Relaxed surfaces of Ti3CoO7 (P-1)

Miller indices refer to the conventional cell with roughly a = 5.6 Å, b = 7.1 Å, c = 6.9 Å, alpha = 64.1°, beta = 104.3°, gamma = 108.7°. A slab's termination, or an adsorbate's site, needn't be the most stable one. Unless it was free, the lattice is the bulk crystal's, which may come from another functional.

A (010) slab with OH added as an adsorbate (Co8HO57Ti24, net moment 1 μB), relaxed in r2SCAN with the first 28 atoms held:
90
Lattice="7.7124 0 0 2.1076 9.6376 0 0 0 26.1535" pbc="T T F"
O 4.295 1.813 6.06
O 7.284 3.934 6.107
O 1.493 6.632 6.06
O 4.484 8.754 6.108
Ti 5.816 2.826 6.552
Ti 3.014 7.644 6.552
O 2.236 4.032 6.904
O 7.148 8.852 6.904
Ti 3.495 0.493 7.058
O 6.877 1.466 7.074
Ti 8.405 5.312 7.058
O 4.074 6.284 7.073
Co 0.815 2.583 7.286
Co 5.725 7.401 7.286
O 1.978 1.186 7.897
O 5.128 3.841 7.875
O 6.889 6.005 7.896
O 2.327 8.661 7.874
Ti 3.375 4.752 8.127
Ti 8.286 9.572 8.126
O 4.664 0.967 8.735
O 7.952 3.819 8.739
O 1.862 5.787 8.734
O 5.15 8.638 8.738
Ti 6.312 4.771 9.345
Ti 3.512 9.59 9.342
O 2.924 3.512 9.527
O 7.835 8.332 9.527
O 7.451 0.832 9.67
O 4.654 5.652 9.66
Co 4.168 2.205 10.288
Ti 1.386 4.207 10.265
Co 9.081 7.03 10.283
Ti 6.295 9.023 10.27
O 5.931 3.161 10.369
O 3.13 7.983 10.363
O 2.558 0.685 10.619
O 7.473 5.5 10.626
Ti 6.816 1.745 11.181
Ti 4.022 6.577 11.173
O 0.854 2.783 11.301
O 5.767 7.603 11.305
O 5.229 0.67 11.387
O 2.428 5.491 11.374
O 3.578 2.595 12.259
O 5.17 5.303 12.335
O 8.505 7.421 12.256
O 0.258 0.492 12.358
Ti 1.964 1.534 12.471
Ti 6.915 6.323 12.478
O 3.491 7.391 13.025
O 6.256 2.596 13.051
O 2.906 0.114 13.267
O 7.816 4.934 13.31
Co 1.859 5.894 13.344
Co 4.669 1.063 13.377
Ti 4.592 3.887 13.359
Ti 9.504 8.696 13.402
O 1.329 2.45 13.978
O 6.312 7.252 13.992
O 3.057 4.567 14.108
O 8.012 9.394 14.142
Ti 4.658 8.178 14.248
Ti 7.385 3.351 14.34
O 4.14 2.299 14.905
O 5.735 4.329 14.867
O 9.096 7.144 14.866
O 3.018 9.064 14.922
Ti 2.552 3.345 15.518
Ti 7.552 8.062 15.582
O 6.807 2.124 15.782
O 4.155 6.848 15.774
O 5.821 9.047 15.766
O 8.57 4.188 15.889
Co 0.263 0.702 16.331
Co 5.253 5.514 16.35
O 1.934 1.754 16.535
Ti 5.215 2.739 16.548
Ti 2.583 7.649 16.549
O 3.716 4.05 16.697
O 6.918 6.614 16.676
O 8.715 8.879 16.732
Ti 3.003 0.416 17.083
O 6.158 4.268 17.407
Ti 8.018 5.194 17.351
O 1.82 6.332 17.47
O 3.66 8.943 17.547
O 4.485 1.436 17.607
O 8.285 4.537 19.027
H 1.366 4.792 19.509

A (010) slab with OH added as an adsorbate (Co8HO57Ti24, net moment 1 μB), relaxed in r2SCAN with the first 28 atoms held:
90
Lattice="7.7124 0 0 2.1076 9.6376 0 0 0 26.1535" pbc="T T F"
O 4.295 1.813 6.06
O 7.284 3.934 6.107
O 1.493 6.632 6.06
O 4.484 8.754 6.108
Ti 5.816 2.826 6.552
Ti 3.014 7.644 6.552
O 2.236 4.032 6.904
O 7.148 8.852 6.904
Ti 3.495 0.493 7.058
O 6.877 1.466 7.074
Ti 8.405 5.312 7.058
O 4.074 6.284 7.073
Co 0.815 2.583 7.286
Co 5.725 7.401 7.286
O 1.978 1.186 7.897
O 5.128 3.841 7.875
O 6.889 6.005 7.896
O 2.327 8.661 7.874
Ti 3.375 4.752 8.127
Ti 8.286 9.572 8.126
O 4.664 0.967 8.735
O 7.952 3.819 8.739
O 1.862 5.787 8.734
O 5.15 8.638 8.738
Ti 6.312 4.771 9.345
Ti 3.512 9.59 9.342
O 2.924 3.512 9.527
O 7.835 8.332 9.527
O 7.452 0.83 9.672
O 4.654 5.653 9.659
Co 4.168 2.205 10.29
Ti 1.385 4.203 10.267
Co 9.082 7.029 10.278
Ti 6.295 9.026 10.27
O 5.932 3.161 10.37
O 3.129 7.983 10.361
O 2.558 0.682 10.623
O 7.473 5.502 10.622
Ti 6.82 1.747 11.183
Ti 4.019 6.578 11.172
O 0.853 2.78 11.301
O 5.764 7.606 11.305
O 5.229 0.669 11.387
O 2.426 5.493 11.369
O 3.585 2.587 12.264
O 5.173 5.305 12.327
O 8.502 7.426 12.255
O 0.252 0.493 12.371
Ti 1.98 1.526 12.486
Ti 6.914 6.332 12.469
O 6.259 2.592 13.047
O 3.479 7.391 13.025
O 2.89 0.109 13.29
O 7.813 4.934 13.296
Co 1.851 5.899 13.333
Co 4.659 1.053 13.373
Ti 4.615 3.892 13.36
Ti 9.503 8.699 13.404
O 1.347 2.471 13.98
O 6.301 7.245 13.988
O 3.063 4.575 14.087
O 7.994 9.379 14.149
Ti 7.391 3.363 14.328
Ti 4.65 8.14 14.272
O 4.137 2.312 14.904
O 5.745 4.317 14.863
O 9.075 7.128 14.876
O 2.998 9.052 14.931
Ti 2.568 3.389 15.507
Ti 7.536 8.068 15.586
O 6.823 2.114 15.781
O 4.149 6.855 15.771
O 5.817 9.057 15.772
O 8.58 4.213 15.867
Co 0.276 0.699 16.36
Co 5.249 5.5 16.432
O 1.947 1.796 16.521
Ti 5.239 2.74 16.511
Ti 2.588 7.639 16.524
O 3.777 4.165 16.648
O 6.811 6.58 16.678
O 8.686 8.874 16.727
Ti 2.998 0.446 17.073
Ti 8.014 5.196 17.333
O 6.168 4.275 17.391
O 1.78 6.356 17.477
O 3.64 8.988 17.531
O 4.484 1.476 17.593
O 8.311 4.442 18.965
H 1.411 4.681 19.423

A (010) slab with OH added as an adsorbate (Co8HO57Ti24, net moment 1 μB), relaxed in r2SCAN with the first 28 atoms held:
90
Lattice="7.7124 0 0 2.1076 9.6376 0 0 0 26.1535" pbc="T T F"
O 4.295 1.813 6.06
O 7.284 3.934 6.107
O 1.493 6.632 6.06
O 4.484 8.754 6.108
Ti 5.816 2.826 6.552
Ti 3.014 7.644 6.552
O 2.236 4.032 6.904
O 7.148 8.852 6.904
Ti 3.495 0.493 7.058
O 6.877 1.466 7.074
Ti 8.405 5.312 7.058
O 4.074 6.284 7.073
Co 0.815 2.583 7.286
Co 5.725 7.401 7.286
O 1.978 1.186 7.897
O 5.128 3.841 7.875
O 6.889 6.005 7.896
O 2.327 8.661 7.874
Ti 3.375 4.752 8.127
Ti 8.286 9.572 8.126
O 4.664 0.967 8.735
O 7.952 3.819 8.739
O 1.862 5.787 8.734
O 5.15 8.638 8.738
Ti 6.312 4.771 9.345
Ti 3.512 9.59 9.342
O 2.924 3.512 9.527
O 7.835 8.332 9.527
O 7.451 0.831 9.671
O 4.654 5.652 9.66
Co 4.168 2.204 10.287
Ti 1.386 4.208 10.265
Co 9.082 7.03 10.283
Ti 6.295 9.023 10.27
O 5.931 3.16 10.369
O 3.13 7.983 10.363
O 2.558 0.686 10.619
O 7.473 5.5 10.624
Ti 6.816 1.745 11.181
Ti 4.021 6.577 11.174
O 0.854 2.782 11.3
O 5.767 7.604 11.306
O 5.228 0.67 11.386
O 2.428 5.492 11.373
O 3.577 2.594 12.259
O 5.17 5.302 12.332
O 8.505 7.422 12.257
O 0.258 0.492 12.359
Ti 1.964 1.533 12.47
Ti 6.915 6.328 12.478
O 6.255 2.596 13.05
O 3.491 7.391 13.026
O 2.907 0.113 13.267
O 7.815 4.935 13.306
Co 1.859 5.895 13.347
Co 4.669 1.064 13.379
Ti 4.593 3.888 13.356
Ti 9.505 8.697 13.405
O 1.33 2.451 13.976
O 6.31 7.251 13.991
O 3.06 4.568 14.107
O 8.012 9.394 14.142
Ti 4.659 8.18 14.248
Ti 7.386 3.355 14.337
O 4.14 2.3 14.905
O 5.734 4.334 14.865
O 9.095 7.145 14.867
O 3.019 9.067 14.923
Ti 2.554 3.343 15.517
Ti 7.55 8.063 15.587
O 6.805 2.129 15.78
O 4.153 6.849 15.776
O 5.821 9.048 15.766
O 8.571 4.193 15.878
Co 0.26 0.71 16.327
Co 5.254 5.519 16.347
O 1.931 1.756 16.538
Ti 5.215 2.74 16.552
Ti 2.581 7.655 16.555
O 3.716 4.048 16.698
O 6.919 6.616 16.675
O 8.717 8.883 16.732
Ti 3.001 0.417 17.085
Ti 8.022 5.187 17.346
O 6.158 4.275 17.406
O 1.82 6.334 17.472
O 4.486 1.436 17.607
O 3.666 8.94 17.551
O 8.319 4.484 18.998
H 1.421 4.735 19.447

A (010) slab with O added as an adsorbate (Co8O57Ti24, net moment 1.3 μB), relaxed in r2SCAN with the first 28 atoms held:
89
Lattice="7.7124 0 0 2.1076 9.6376 0 0 0 26.1535" pbc="T T F"
O 4.295 1.813 6.06
O 7.284 3.934 6.107
O 1.493 6.632 6.06
O 4.484 8.754 6.108
Ti 5.816 2.826 6.552
Ti 3.014 7.644 6.552
O 2.236 4.032 6.904
O 7.148 8.852 6.904
Ti 3.495 0.493 7.058
O 6.877 1.466 7.074
Ti 8.405 5.312 7.058
O 4.074 6.284 7.073
Co 0.815 2.583 7.286
Co 5.725 7.401 7.286
O 1.978 1.186 7.897
O 5.128 3.841 7.875
O 6.889 6.005 7.896
O 2.327 8.661 7.874
Ti 3.375 4.752 8.127
Ti 8.286 9.572 8.126
O 4.664 0.967 8.735
O 7.952 3.819 8.739
O 1.862 5.787 8.734
O 5.15 8.638 8.738
Ti 6.312 4.771 9.345
Ti 3.512 9.59 9.342
O 2.924 3.512 9.527
O 7.835 8.332 9.527
O 7.456 0.828 9.658
O 4.65 5.64 9.67
Co 4.17 2.211 10.287
Ti 1.382 4.201 10.274
Co 9.079 7.027 10.293
Ti 6.291 9.016 10.271
O 5.93 3.153 10.354
O 3.126 7.967 10.356
O 2.571 0.684 10.609
O 7.48 5.497 10.61
Ti 6.828 1.755 11.181
Ti 4.025 6.57 11.201
O 0.855 2.782 11.298
O 5.764 7.591 11.283
O 5.227 0.671 11.379
O 2.424 5.479 11.4
O 3.599 2.591 12.241
O 8.511 7.385 12.235
O 0.28 0.475 12.311
O 5.175 5.295 12.349
Ti 1.995 1.503 12.477
Ti 6.889 6.314 12.483
O 6.294 2.551 13.019
O 3.479 7.392 13.026
O 2.93 0.117 13.27
Co 4.671 1.072 13.34
O 7.83 4.923 13.282
Ti 4.575 3.88 13.414
Co 1.87 5.852 13.377
Ti 9.543 8.685 13.351
O 6.269 7.274 13.938
O 1.394 2.42 13.982
O 3.078 4.549 14.132
O 7.988 9.376 14.05
Ti 7.434 3.304 14.303
Ti 4.615 8.192 14.355
O 9.082 7.117 14.847
O 2.97 9.126 14.839
O 4.178 2.284 14.855
O 5.801 4.249 14.899
Ti 7.464 8.185 15.489
Ti 2.583 3.149 15.629
O 6.952 2.026 15.747
O 8.617 4.228 15.769
O 4.04 6.908 15.77
O 5.799 8.995 15.783
Co 5.156 5.476 16.345
Co 0.353 0.683 16.426
O 6.857 6.559 16.445
Ti 2.44 7.558 16.506
Ti 5.358 2.75 16.556
O 8.701 8.958 16.597
O 1.866 1.774 16.654
O 3.79 4.026 16.705
Ti 7.899 5.243 17.077
O 3.355 9.081 17.387
Ti 3.178 0.159 17.475
O 4.615 1.518 17.508
O 6.416 4.177 17.509
O 1.684 6.292 17.558
O 5.745 8.806 18.674

A (010) slab with O added as an adsorbate (Co8O57Ti24, net moment 0.4 μB), relaxed in r2SCAN with the first 28 atoms held:
89
Lattice="7.7124 0 0 2.1076 9.6376 0 0 0 26.1535" pbc="T T F"
O 4.295 1.813 6.06
O 7.284 3.934 6.107
O 1.493 6.632 6.06
O 4.484 8.754 6.108
Ti 5.816 2.826 6.552
Ti 3.014 7.644 6.552
O 2.236 4.032 6.904
O 7.148 8.852 6.904
Ti 3.495 0.493 7.058
O 6.877 1.466 7.074
Ti 8.405 5.312 7.058
O 4.074 6.284 7.073
Co 0.815 2.583 7.286
Co 5.725 7.401 7.286
O 1.978 1.186 7.897
O 5.128 3.841 7.875
O 6.889 6.005 7.896
O 2.327 8.661 7.874
Ti 3.375 4.752 8.127
Ti 8.286 9.572 8.126
O 4.664 0.967 8.735
O 7.952 3.819 8.739
O 1.862 5.787 8.734
O 5.15 8.638 8.738
Ti 6.312 4.771 9.345
Ti 3.512 9.59 9.342
O 2.924 3.512 9.527
O 7.835 8.332 9.527
O 7.457 0.829 9.659
O 4.649 5.643 9.669
Co 4.172 2.213 10.288
Ti 1.382 4.199 10.273
Co 9.079 7.026 10.289
Ti 6.293 9.022 10.269
O 5.933 3.154 10.356
O 3.128 7.97 10.358
O 2.571 0.682 10.613
O 7.479 5.498 10.61
Ti 6.829 1.753 11.181
Ti 4.02 6.571 11.197
O 0.859 2.781 11.3
O 5.766 7.593 11.285
O 5.231 0.67 11.381
O 2.425 5.484 11.398
O 3.603 2.592 12.244
O 8.502 7.393 12.238
O 0.275 0.477 12.321
O 5.182 5.294 12.338
Ti 2.001 1.5 12.481
Ti 6.874 6.322 12.467
O 6.312 2.557 13.022
O 3.468 7.401 13.034
O 2.925 0.116 13.281
O 7.845 4.927 13.268
Co 4.675 1.071 13.353
Ti 4.584 3.873 13.408
Co 1.88 5.866 13.378
Ti 9.516 8.688 13.352
O 6.242 7.254 13.936
O 1.413 2.428 13.99
O 3.106 4.576 14.121
O 7.979 9.368 14.077
Ti 7.454 3.343 14.275
Ti 4.603 8.187 14.362
O 2.952 9.153 14.848
O 4.206 2.311 14.856
O 5.829 4.266 14.897
O 9.076 7.101 14.851
Ti 7.437 8.135 15.495
Ti 2.612 3.164 15.626
O 6.969 2.013 15.756
O 8.626 4.216 15.766
O 4.014 6.928 15.774
O 5.78 8.971 15.798
Co 0.401 0.708 16.348
Co 5.119 5.485 16.292
O 6.813 6.508 16.464
Ti 5.378 2.757 16.587
Ti 2.392 7.555 16.557
O 1.992 1.818 16.669
O 3.845 4.056 16.714
O 8.62 8.829 16.654
Ti 7.891 5.206 17.088
O 3.322 9.07 17.407
Ti 3.185 0.164 17.49
O 4.65 1.504 17.512
O 6.464 4.104 17.544
O 1.671 6.246 17.582
O 5.733 8.856 18.728

A (010) slab with O2H added as an adsorbate (Co8HO58Ti24, net moment 1 μB), relaxed in r2SCAN with the first 28 atoms held:
91
Lattice="7.7124 0 0 2.1076 9.6376 0 0 0 26.1535" pbc="T T F"
O 4.295 1.813 6.06
O 7.284 3.934 6.107
O 1.493 6.632 6.06
O 4.484 8.754 6.108
Ti 5.816 2.826 6.552
Ti 3.014 7.644 6.552
O 2.236 4.032 6.904
O 7.148 8.852 6.904
Ti 3.495 0.493 7.058
O 6.877 1.466 7.074
Ti 8.405 5.312 7.058
O 4.074 6.284 7.073
Co 0.815 2.583 7.286
Co 5.725 7.401 7.286
O 1.978 1.186 7.897
O 5.128 3.841 7.875
O 6.889 6.005 7.896
O 2.327 8.661 7.874
Ti 3.375 4.752 8.127
Ti 8.286 9.572 8.126
O 4.664 0.967 8.735
O 7.952 3.819 8.739
O 1.862 5.787 8.734
O 5.15 8.638 8.738
Ti 6.312 4.771 9.345
Ti 3.512 9.59 9.342
O 2.924 3.512 9.527
O 7.835 8.332 9.527
O 7.452 0.831 9.674
O 4.654 5.65 9.66
Co 4.169 2.204 10.288
Ti 1.386 4.206 10.265
Co 9.082 7.03 10.282
Ti 6.295 9.023 10.27
O 5.932 3.16 10.37
O 3.131 7.982 10.363
O 2.559 0.685 10.62
O 7.474 5.501 10.621
Ti 6.814 1.747 11.187
Ti 4.021 6.577 11.173
O 0.857 2.781 11.302
O 5.766 7.602 11.303
O 5.228 0.67 11.387
O 2.429 5.49 11.374
O 3.578 2.594 12.261
O 5.17 5.299 12.334
O 8.508 7.421 12.255
O 0.261 0.49 12.36
Ti 1.964 1.534 12.471
Ti 6.914 6.322 12.473
O 3.494 7.391 13.024
O 6.253 2.595 13.054
O 2.912 0.112 13.271
O 7.813 4.931 13.296
Co 1.86 5.888 13.343
Co 4.672 1.068 13.381
Ti 4.597 3.882 13.358
Ti 9.511 8.69 13.397
O 1.332 2.453 13.975
O 6.313 7.247 13.987
O 3.062 4.567 14.112
O 8.014 9.389 14.141
Ti 4.664 8.179 14.246
Ti 7.393 3.363 14.352
O 4.137 2.299 14.91
O 5.734 4.329 14.87
O 9.099 7.142 14.858
O 3.022 9.06 14.922
Ti 2.525 3.363 15.523
Ti 7.561 8.062 15.569
O 6.799 2.116 15.781
O 4.165 6.841 15.777
O 5.828 9.033 15.77
O 8.553 4.197 15.86
Co 0.258 0.7 16.326
Co 5.255 5.505 16.345
O 1.929 1.748 16.523
Ti 5.203 2.724 16.542
Ti 2.585 7.642 16.55
O 3.706 4.041 16.718
O 6.942 6.583 16.659
O 8.717 8.87 16.73
Ti 2.996 0.412 17.077
O 6.16 4.252 17.416
Ti 7.987 5.186 17.397
O 1.835 6.317 17.452
O 3.665 8.936 17.55
O 4.477 1.431 17.612
O 1.41 3.873 18.684
H 2.264 4.337 18.766
O 8.174 4.821 19.228

A (010) slab with O2H added as an adsorbate (Co8HO58Ti24, net moment 1 μB), relaxed in r2SCAN with the first 28 atoms held:
91
Lattice="7.7124 0 0 2.1076 9.6376 0 0 0 26.1535" pbc="T T F"
O 4.295 1.813 6.06
O 7.284 3.934 6.107
O 1.493 6.632 6.06
O 4.484 8.754 6.108
Ti 5.816 2.826 6.552
Ti 3.014 7.644 6.552
O 2.236 4.032 6.904
O 7.148 8.852 6.904
Ti 3.495 0.493 7.058
O 6.877 1.466 7.074
Ti 8.405 5.312 7.058
O 4.074 6.284 7.073
Co 0.815 2.583 7.286
Co 5.725 7.401 7.286
O 1.978 1.186 7.897
O 5.128 3.841 7.875
O 6.889 6.005 7.896
O 2.327 8.661 7.874
Ti 3.375 4.752 8.127
Ti 8.286 9.572 8.126
O 4.664 0.967 8.735
O 7.952 3.819 8.739
O 1.862 5.787 8.734
O 5.15 8.638 8.738
Ti 6.312 4.771 9.345
Ti 3.512 9.59 9.342
O 2.924 3.512 9.527
O 7.835 8.332 9.527
O 7.452 0.829 9.673
O 4.654 5.652 9.66
Co 4.168 2.205 10.289
Ti 1.385 4.202 10.267
Co 9.082 7.03 10.278
Ti 6.294 9.026 10.27
O 5.932 3.161 10.37
O 3.129 7.984 10.362
O 2.557 0.682 10.624
O 7.473 5.503 10.623
Ti 6.82 1.747 11.184
Ti 4.018 6.578 11.173
O 0.854 2.781 11.301
O 5.766 7.605 11.305
O 5.23 0.668 11.389
O 2.426 5.493 11.368
O 3.585 2.587 12.26
O 5.174 5.304 12.328
O 8.504 7.426 12.255
O 0.252 0.494 12.373
Ti 1.977 1.528 12.486
Ti 6.915 6.332 12.467
O 6.259 2.594 13.047
O 3.482 7.391 13.025
O 2.89 0.111 13.29
O 7.812 4.936 13.299
Co 1.853 5.902 13.333
Co 4.661 1.048 13.374
Ti 4.614 3.888 13.355
Ti 9.501 8.698 13.407
O 1.344 2.473 13.979
O 6.304 7.248 13.985
O 3.061 4.576 14.081
O 7.994 9.374 14.151
Ti 7.386 3.368 14.334
Ti 4.655 8.142 14.269
O 4.13 2.31 14.898
O 5.742 4.312 14.868
O 9.082 7.129 14.877
O 3 9.054 14.935
Ti 2.562 3.388 15.498
Ti 7.537 8.054 15.592
O 6.819 2.11 15.779
O 4.153 6.858 15.771
O 5.82 9.056 15.775
O 8.572 4.221 15.875
Co 0.274 0.703 16.36
Co 5.245 5.497 16.437
O 1.943 1.8 16.525
Ti 5.235 2.741 16.503
Ti 2.602 7.655 16.524
O 3.766 4.171 16.635
O 6.815 6.559 16.661
O 8.688 8.873 16.728
Ti 3.002 0.452 17.072
O 6.133 4.256 17.412
Ti 8.073 5.218 17.357
O 1.807 6.365 17.492
O 3.643 8.991 17.532
O 4.484 1.478 17.593
O 8.377 4.203 18.903
H 6.645 4.807 19.371
O 7.514 5.248 19.427

A (010) slab with O2H added as an adsorbate (Co8HO58Ti24, net moment 1 μB), relaxed in r2SCAN with the first 28 atoms held:
91
Lattice="7.7124 0 0 2.1076 9.6376 0 0 0 26.1535" pbc="T T F"
O 4.295 1.813 6.06
O 7.284 3.934 6.107
O 1.493 6.632 6.06
O 4.484 8.754 6.108
Ti 5.816 2.826 6.552
Ti 3.014 7.644 6.552
O 2.236 4.032 6.904
O 7.148 8.852 6.904
Ti 3.495 0.493 7.058
O 6.877 1.466 7.074
Ti 8.405 5.312 7.058
O 4.074 6.284 7.073
Co 0.815 2.583 7.286
Co 5.725 7.401 7.286
O 1.978 1.186 7.897
O 5.128 3.841 7.875
O 6.889 6.005 7.896
O 2.327 8.661 7.874
Ti 3.375 4.752 8.127
Ti 8.286 9.572 8.126
O 4.664 0.967 8.735
O 7.952 3.819 8.739
O 1.862 5.787 8.734
O 5.15 8.638 8.738
Ti 6.312 4.771 9.345
Ti 3.512 9.59 9.342
O 2.924 3.512 9.527
O 7.835 8.332 9.527
O 7.452 0.83 9.671
O 4.654 5.651 9.661
Co 4.169 2.205 10.286
Ti 1.386 4.206 10.266
Co 9.082 7.03 10.284
Ti 6.295 9.023 10.27
O 5.932 3.16 10.368
O 3.13 7.983 10.364
O 2.559 0.684 10.621
O 7.474 5.502 10.623
Ti 6.818 1.748 11.183
Ti 4.02 6.576 11.175
O 0.854 2.781 11.299
O 5.767 7.604 11.304
O 5.23 0.67 11.386
O 2.428 5.492 11.374
O 3.579 2.593 12.255
O 5.172 5.302 12.335
O 8.507 7.422 12.258
O 0.258 0.489 12.361
Ti 1.969 1.527 12.47
Ti 6.912 6.326 12.475
O 6.259 2.597 13.048
O 3.492 7.392 13.029
O 2.905 0.112 13.275
O 7.813 4.935 13.301
Co 1.859 5.895 13.347
Co 4.672 1.059 13.369
Ti 4.595 3.883 13.357
Ti 9.506 8.695 13.405
O 1.329 2.45 13.97
O 6.307 7.25 13.99
O 3.062 4.568 14.097
O 8.007 9.387 14.142
Ti 7.39 3.358 14.34
Ti 4.656 8.174 14.257
O 4.142 2.299 14.886
O 5.737 4.328 14.879
O 9.094 7.139 14.872
O 3.015 9.064 14.93
Ti 2.544 3.343 15.506
Ti 7.551 8.056 15.58
O 6.81 2.125 15.78
O 4.149 6.849 15.781
O 5.818 9.037 15.78
O 8.575 4.201 15.858
Co 0.261 0.709 16.339
Co 5.243 5.509 16.357
O 1.938 1.751 16.528
Ti 5.211 2.737 16.531
Ti 2.587 7.664 16.564
O 3.708 4.044 16.681
O 6.917 6.586 16.657
O 8.71 8.879 16.732
Ti 3.003 0.42 17.094
Ti 8.061 5.217 17.338
O 6.124 4.264 17.449
O 1.838 6.34 17.499
O 4.493 1.439 17.596
O 3.657 8.945 17.553
O 8.283 4.329 18.913
H 6.501 3.895 19.223
O 7.289 3.883 19.809

A (010) slab with O2H added as an adsorbate (Co8HO58Ti24, net moment 1 μB), relaxed in r2SCAN with the first 28 atoms held:
91
Lattice="7.7124 0 0 2.1076 9.6376 0 0 0 26.1535" pbc="T T F"
O 4.295 1.813 6.06
O 7.284 3.934 6.107
O 1.493 6.632 6.06
O 4.484 8.754 6.108
Ti 5.816 2.826 6.552
Ti 3.014 7.644 6.552
O 2.236 4.032 6.904
O 7.148 8.852 6.904
Ti 3.495 0.493 7.058
O 6.877 1.466 7.074
Ti 8.405 5.312 7.058
O 4.074 6.284 7.073
Co 0.815 2.583 7.286
Co 5.725 7.401 7.286
O 1.978 1.186 7.897
O 5.128 3.841 7.875
O 6.889 6.005 7.896
O 2.327 8.661 7.874
Ti 3.375 4.752 8.127
Ti 8.286 9.572 8.126
O 4.664 0.967 8.735
O 7.952 3.819 8.739
O 1.862 5.787 8.734
O 5.15 8.638 8.738
Ti 6.312 4.771 9.345
Ti 3.512 9.59 9.342
O 2.924 3.512 9.527
O 7.835 8.332 9.527
O 7.453 0.829 9.674
O 4.653 5.651 9.66
Co 4.169 2.205 10.289
Ti 1.385 4.202 10.267
Co 9.082 7.03 10.28
Ti 6.294 9.024 10.269
O 5.932 3.16 10.369
O 3.13 7.982 10.362
O 2.558 0.681 10.625
O 7.473 5.503 10.622
Ti 6.82 1.75 11.186
Ti 4.018 6.576 11.173
O 0.855 2.779 11.301
O 5.764 7.605 11.305
O 5.23 0.668 11.387
O 2.425 5.492 11.368
O 3.587 2.587 12.26
O 5.174 5.303 12.331
O 8.503 7.425 12.256
O 0.253 0.492 12.374
Ti 1.983 1.526 12.485
Ti 6.912 6.329 12.468
O 6.263 2.592 13.045
O 3.477 7.391 13.026
O 2.89 0.108 13.295
O 7.81 4.932 13.292
Co 1.851 5.897 13.333
Co 4.66 1.047 13.365
Ti 4.618 3.886 13.365
Ti 9.506 8.697 13.401
O 1.353 2.474 13.977
O 6.299 7.247 13.987
O 3.067 4.576 14.083
O 7.99 9.373 14.15
Ti 7.393 3.366 14.334
Ti 4.649 8.137 14.274
O 4.141 2.314 14.889
O 5.753 4.31 14.88
O 9.07 7.122 14.879
O 2.994 9.05 14.931
Ti 2.557 3.39 15.5
Ti 7.537 8.069 15.577
O 6.825 2.102 15.775
O 4.144 6.848 15.77
O 5.811 9.048 15.784
O 8.58 4.217 15.857
Co 0.28 0.696 16.363
O 1.953 1.789 16.508
Ti 5.235 2.733 16.489
Co 5.227 5.492 16.452
Ti 2.587 7.642 16.527
O 3.769 4.165 16.64
O 6.799 6.553 16.675
O 8.68 8.875 16.723
Ti 2.995 0.444 17.084
Ti 8.029 5.223 17.329
O 6.142 4.258 17.436
O 1.793 6.361 17.486
O 3.63 8.99 17.529
O 4.488 1.477 17.578
O 8.295 4.352 18.909
H 6.528 3.855 19.209
O 7.326 3.796 19.774

A (010) slab with O2H added as an adsorbate (Co8HO58Ti24, net moment 1 μB), relaxed in r2SCAN with the first 28 atoms held:
91
Lattice="7.7124 0 0 2.1076 9.6376 0 0 0 26.1535" pbc="T T F"
O 4.295 1.813 6.06
O 7.284 3.934 6.107
O 1.493 6.632 6.06
O 4.484 8.754 6.108
Ti 5.816 2.826 6.552
Ti 3.014 7.644 6.552
O 2.236 4.032 6.904
O 7.148 8.852 6.904
Ti 3.495 0.493 7.058
O 6.877 1.466 7.074
Ti 8.405 5.312 7.058
O 4.074 6.284 7.073
Co 0.815 2.583 7.286
Co 5.725 7.401 7.286
O 1.978 1.186 7.897
O 5.128 3.841 7.875
O 6.889 6.005 7.896
O 2.327 8.661 7.874
Ti 3.375 4.752 8.127
Ti 8.286 9.572 8.126
O 4.664 0.967 8.735
O 7.952 3.819 8.739
O 1.862 5.787 8.734
O 5.15 8.638 8.738
Ti 6.312 4.771 9.345
Ti 3.512 9.59 9.342
O 2.924 3.512 9.527
O 7.835 8.332 9.527
O 7.452 0.829 9.673
O 4.654 5.652 9.66
Co 4.168 2.205 10.289
Ti 1.386 4.202 10.267
Co 9.082 7.029 10.278
Ti 6.295 9.025 10.27
O 5.932 3.161 10.37
O 3.129 7.984 10.362
O 2.557 0.682 10.624
O 7.473 5.503 10.623
Ti 6.82 1.747 11.183
Ti 4.018 6.579 11.172
O 0.853 2.78 11.301
O 5.765 7.606 11.305
O 5.229 0.668 11.388
O 2.426 5.493 11.369
O 3.584 2.586 12.261
O 5.174 5.304 12.328
O 8.503 7.426 12.256
O 0.252 0.493 12.373
Ti 1.977 1.526 12.485
Ti 6.915 6.332 12.468
O 6.259 2.592 13.047
O 3.482 7.391 13.026
O 2.89 0.11 13.291
O 7.812 4.935 13.299
Co 1.852 5.901 13.333
Co 4.66 1.049 13.372
Ti 4.613 3.89 13.356
Ti 9.5 8.699 13.408
O 1.345 2.472 13.979
O 6.304 7.247 13.986
O 3.061 4.574 14.082
O 7.994 9.375 14.151
Ti 7.387 3.365 14.33
Ti 4.655 8.141 14.269
O 4.132 2.309 14.899
O 5.741 4.313 14.867
O 9.081 7.128 14.878
O 3.001 9.053 14.936
Ti 2.565 3.386 15.498
Ti 7.537 8.054 15.594
O 6.821 2.114 15.782
O 4.153 6.856 15.77
O 5.82 9.055 15.775
O 8.575 4.222 15.871
Co 0.272 0.702 16.36
Co 5.248 5.497 16.433
O 1.942 1.799 16.523
Ti 5.235 2.743 16.505
Ti 2.603 7.654 16.523
O 3.766 4.167 16.637
O 6.817 6.562 16.662
O 8.688 8.873 16.729
Ti 3.002 0.452 17.071
O 6.135 4.265 17.41
Ti 8.075 5.214 17.351
O 1.806 6.363 17.493
O 3.644 8.99 17.533
O 4.483 1.479 17.593
O 8.404 4.152 18.866
H 6.706 4.781 19.44
O 7.582 5.208 19.434
